Relaxed structures: Fm-3m LaSb(100) on P63/mmc Ru(0001)

3 cells of LaSb(100) on 10 of Ru(0001), with [011] along [1-100]; the film is strained by +1.1% and −2.7% in the plane and +0.4% along its normal. The learned potential PET-MAD placed the film on the substrate, for up to three pairs of terminations. DFT then relaxed up to 6 Å on each side of the interface, with the rest of the substrate held and the rest of the film rigid, and the same atoms of each slab alone.

The interface (12 La, 60 Ru and 12 Sb atoms), relaxed in r2SCAN+rVV10:
84
Lattice="0 4.6751 0 -13.4958 0 0 0 0 36" pbc="T T F"
Ru -10.796 1.557 6.538
Ru -8.097 1.557 6.538
Ru -5.397 1.557 6.538
Ru -2.698 1.557 6.538
Ru 0.001 1.557 6.538
Ru -12.145 3.895 6.538
Ru -9.446 3.895 6.538
Ru -6.747 3.895 6.538
Ru -4.048 3.895 6.538
Ru -1.349 3.895 6.538
Ru -12.146 0.779 8.59
Ru -9.447 0.779 8.59
Ru -6.748 0.779 8.59
Ru -4.049 0.779 8.59
Ru -1.349 0.779 8.59
Ru -10.796 3.117 8.59
Ru -8.097 3.117 8.59
Ru -5.398 3.117 8.59
Ru -2.699 3.117 8.59
Ru 0 3.117 8.59
Ru -10.797 1.557 10.741
Ru -8.098 1.557 10.741
Ru -5.399 1.557 10.741
Ru -2.7 1.557 10.741
Ru -0.001 1.557 10.741
Ru -12.147 3.895 10.741
Ru -9.448 3.895 10.741
Ru -6.749 3.895 10.741
Ru -4.049 3.895 10.741
Ru -1.35 3.895 10.741
Ru -12.15 0.785 12.891
Ru -9.442 0.78 12.892
Ru -6.754 0.78 12.892
Ru -4.046 0.784 12.893
Ru -1.351 0.784 12.891
Ru -10.799 3.114 12.9
Ru -8.098 3.116 12.897
Ru -5.397 3.113 12.9
Ru -2.698 3.118 12.905
Ru -0.003 3.118 12.904
Ru -10.796 1.55 15.014
Ru -5.401 1.548 15.015
Ru -13.487 1.562 15.036
Ru -8.098 1.561 15.034
Ru -2.71 1.563 15.039
Ru -12.151 3.897 14.996
Ru -9.446 3.889 15.002
Ru -6.751 3.888 15.003
Ru -4.044 3.896 15
Ru -1.351 3.899 15.006
Ru -9.467 0.748 17.097
Ru -6.728 0.743 17.098
Ru -12.117 0.757 17.074
Ru -4.083 0.753 17.082
Ru -1.349 0.801 17.083
Ru -10.81 3.101 17.08
Ru -8.1 3.14 17.071
Ru -5.388 3.097 17.079
Ru -2.691 3.149 17.099
Ru -0.004 3.147 17.096
Sb -1.322 4.144 19.41
Sb -10.311 4.263 19.489
Sb -5.815 4.275 19.486
La -12.548 1.877 19.721
La -8.066 1.916 19.706
La -3.582 1.881 19.726
Sb -12.569 1.889 22.932
Sb -8.065 1.892 22.935
Sb -3.562 1.889 22.934
La -10.31 4.229 22.879
La -5.821 4.23 22.88
La -1.317 4.222 22.895
Sb -10.318 4.226 26.145
Sb -5.82 4.226 26.145
Sb -1.321 4.226 26.145
La -12.56 1.89 26.173
La -8.061 1.89 26.173
La -3.563 1.89 26.173
La -10.312 4.234 29.307
La -5.814 4.234 29.307
La -1.315 4.234 29.307
Sb -12.565 1.894 29.474
Sb -8.066 1.894 29.474
Sb -3.568 1.894 29.474

The strained slab of Fm-3m LaSb(100) alone (12 La and 12 Sb atoms), relaxed in r2SCAN+rVV10:
24
Lattice="0 4.6751 0 -13.4958 0 0 0 0 23.04" pbc="T T F"
Sb -10.31 4.217 6.58
Sb -5.811 4.217 6.58
Sb -1.313 4.217 6.58
La -12.557 1.88 6.701
La -8.058 1.88 6.701
La -3.56 1.881 6.7
Sb -12.558 1.877 9.897
Sb -8.059 1.878 9.897
Sb -3.56 1.878 9.897
La -10.307 4.214 9.861
La -5.808 4.215 9.86
La -1.31 4.214 9.86
Sb -10.31 4.211 13.134
Sb -5.812 4.211 13.134
Sb -1.313 4.211 13.134
La -12.552 1.875 13.162
La -8.053 1.875 13.162
La -3.555 1.875 13.162
La -10.304 4.219 16.296
La -5.806 4.219 16.296
La -1.307 4.219 16.296
Sb -12.557 1.879 16.463
Sb -8.059 1.879 16.463
Sb -3.56 1.879 16.463
